Relaxed structures: P63/mmc Nb2GaC(0001) on Fd-3m NdPt2(111)

3 cells of Nb2GaC(0001) on 1 of NdPt2(111), with [01-10] along [10-1]; the film is strained by +1.1% and +1.1% in the plane and −1.0% along its normal. The learned potential PET-MAD placed the film on the substrate, for up to three pairs of terminations. DFT then relaxed up to 6 Å on each side of the interface, with the rest of the substrate held and the rest of the film rigid, and the same atoms of each slab alone.

The interface (6 C, 6 Ga, 12 Nb, 6 Nd and 12 Pt atoms), relaxed in r2SCAN+rVV10:
42
Lattice="5.473 0 0 -2.7365 4.7397 0 0 0 40.32" pbc="T T F"
Nd -0.001 0.01 7.041
Pt 2.743 0.013 8.566
Pt 1.388 2.369 8.569
Pt 4.107 2.363 8.561
Nd 0.001 0.004 10.331
Pt 0 3.16 10.85
Nd 2.734 1.583 11.416
Pt 0 1.58 13.115
Pt -1.368 3.95 13.115
Pt 1.368 3.95 13.115
Nd 2.732 1.584 14.811
Pt 5.467 0.008 15.33
Nd -0.008 3.165 15.894
Pt 1.363 0.8 17.547
Pt 4.099 0.768 17.549
Pt 2.758 3.157 17.54
Nd 0.011 3.147 19.166
Pt 2.754 1.581 19.86
Nb 4.521 1.577 21.948
Nb 1.834 0.036 21.956
Nb 1.851 3.136 21.957
C 0.911 1.593 23.14
C -1.809 3.157 23.142
C 0.903 4.731 23.14
Nb 2.74 1.578 24.358
Nb 0 3.155 24.357
Nb 2.735 4.737 24.367
Ga 1.826 0 26.513
Ga -0.91 1.58 26.513
Ga 1.826 3.16 26.513
Nb 5.471 0.001 28.658
Nb 2.734 1.581 28.658
Nb -0.002 3.161 28.658
C 3.645 0 29.866
C 0.909 1.58 29.866
C 3.645 3.16 29.866
Nb 1.823 0 31.076
Nb 4.56 1.58 31.076
Nb 1.823 3.16 31.076
Ga 2.745 1.579 33.163
Ga 0.009 3.159 33.163
Ga -2.728 4.739 33.163

The strained slab of P63/mmc Nb2GaC(0001) alone (6 C, 6 Ga and 12 Nb atoms), relaxed in r2SCAN+rVV10:
24
Lattice="5.473 0 0 -2.7365 4.7397 0 0 0 25.6" pbc="T T F"
Nb 1.836 0.002 7.199
Nb -0.9 1.582 7.199
Nb 1.836 3.162 7.199
C 3.66 0 8.326
C 0.923 1.58 8.326
C -1.813 3.16 8.326
Nb 2.747 1.579 9.557
Nb 0.01 3.159 9.558
Nb -2.726 4.739 9.558
Ga 1.836 0 11.719
Ga -0.9 1.58 11.719
Ga 1.836 3.16 11.719
Nb 0.008 0 13.864
Nb 2.745 1.58 13.864
Nb 0.008 3.16 13.864
C 3.655 0 15.072
C 0.919 1.579 15.072
C -1.818 3.159 15.072
Nb 1.833 0 16.282
Nb -0.903 1.58 16.282
Nb 1.833 3.16 16.282
Ga 2.755 1.579 18.369
Ga 0.019 3.159 18.369
Ga -2.718 4.739 18.369

The interface (6 C, 6 Ga, 12 Nb, 6 Nd and 12 Pt atoms), relaxed in r2SCAN+rVV10:
42
Lattice="5.473 0 0 -2.7365 4.7397 0 0 0 40.32" pbc="T T F"
Nd -0.001 0.01 7.216
Pt 2.743 0.013 8.741
Pt 1.388 2.369 8.743
Pt 4.107 2.363 8.736
Nd 0.001 0.004 10.506
Pt 0 3.16 11.025
Nd 2.734 1.583 11.591
Pt 0 1.58 13.29
Pt -1.368 3.95 13.29
Pt 1.368 3.95 13.29
Nd 2.733 1.583 14.986
Pt 5.466 0.007 15.495
Nd -0.004 3.164 16.12
Pt 1.35 0.807 17.704
Pt 4.105 0.758 17.716
Pt 2.767 3.17 17.705
Nd 0.002 3.157 19.564
Pt 2.737 1.578 19.886
Ga 1.521 0.507 21.811
Ga 4.283 1.076 21.812
Ga 2.402 3.162 21.816
Nb 0.008 3.146 23.914
Nb -2.728 4.729 24.023
Nb 2.743 1.569 24.098
C 0.897 1.593 25.214
C -1.786 3.16 25.213
C 0.913 4.7 25.212
Nb -0.895 1.574 26.427
Nb 1.826 3.16 26.423
Nb -0.906 4.724 26.425
Ga 2.745 1.569 28.561
Ga 0.009 3.149 28.561
Ga -2.728 4.729 28.561
Nb -0.906 1.572 30.71
Nb 1.831 3.152 30.71
Nb -0.906 4.732 30.71
C 0.917 1.571 31.895
C -1.819 3.151 31.895
C 0.917 4.731 31.895
Nb 2.741 1.57 33.05
Nb 0.005 3.15 33.05
Nb 2.741 4.73 33.05

The strained slab of P63/mmc Nb2GaC(0001) alone (6 C, 6 Ga and 12 Nb atoms), relaxed in r2SCAN+rVV10:
24
Lattice="5.473 0 0 -2.7365 4.7397 0 0 0 25.6" pbc="T T F"
Ga 4.562 1.562 7.202
Ga 1.826 3.142 7.202
Ga -0.911 4.722 7.202
Nb 2.743 1.571 9.349
Nb 0.006 3.151 9.349
Nb -2.73 4.731 9.349
C 0.92 1.574 10.556
C -1.817 3.154 10.556
C 0.92 4.734 10.556
Nb -0.903 1.576 11.76
Nb 1.833 3.156 11.76
Nb -0.903 4.736 11.76
Ga 2.746 1.574 13.881
Ga 0.009 3.154 13.881
Ga -2.727 4.734 13.881
Nb -0.905 1.577 16.03
Nb 1.831 3.157 16.03
Nb -0.905 4.737 16.03
C 0.918 1.576 17.215
C -1.819 3.156 17.215
C 0.918 4.736 17.215
Nb 2.742 1.575 18.37
Nb 0.005 3.155 18.37
Nb -2.731 4.735 18.37

The interface (6 C, 6 Ga, 12 Nb, 6 Nd and 12 Pt atoms), relaxed in r2SCAN+rVV10:
42
Lattice="5.473 0 0 -2.7365 4.7397 0 0 0 38.4" pbc="T T F"
Pt 2.736 0.031 6.682
Pt 1.391 2.363 6.678
Pt 4.085 2.362 6.678
Nd 5.471 0.003 7.771
Pt -0.001 3.158 8.882
Nd 2.733 1.581 9.368
Pt 0 1.58 11.095
Pt -1.368 3.95 11.095
Pt 1.368 3.95 11.095
Nd 2.736 1.58 12.771
Pt 0.002 0.008 13.299
Nd -0.004 3.163 13.895
Pt 1.374 0.822 15.528
Pt 4.063 0.778 15.528
Pt 2.76 3.131 15.507
Nd 0.001 3.151 17.305
Nd 2.732 4.729 17.935
Pt 2.726 1.585 18.081
Nb 1.831 0.128 20.476
Nb 4.462 1.711 20.474
Nb 1.771 3.198 20.489
C 3.617 0.091 21.655
C 0.848 1.665 21.66
C -1.876 3.275 21.661
Nb -0.049 0.098 22.875
Nb 2.686 1.674 22.893
Nb -0.05 3.257 22.89
Ga 1.776 0.095 25.037
Ga -0.96 1.675 25.037
Ga 1.776 3.255 25.037
Nb -0.052 0.096 27.181
Nb 2.685 1.676 27.181
Nb -0.052 3.256 27.181
C 3.595 0.095 28.389
C 0.859 1.675 28.389
C -1.877 3.255 28.389
Nb 1.773 0.095 29.6
Nb -0.963 1.675 29.6
Nb 1.773 3.255 29.6
Ga -0.041 0.095 31.687
Ga 2.695 1.674 31.687
Ga -0.041 3.254 31.687
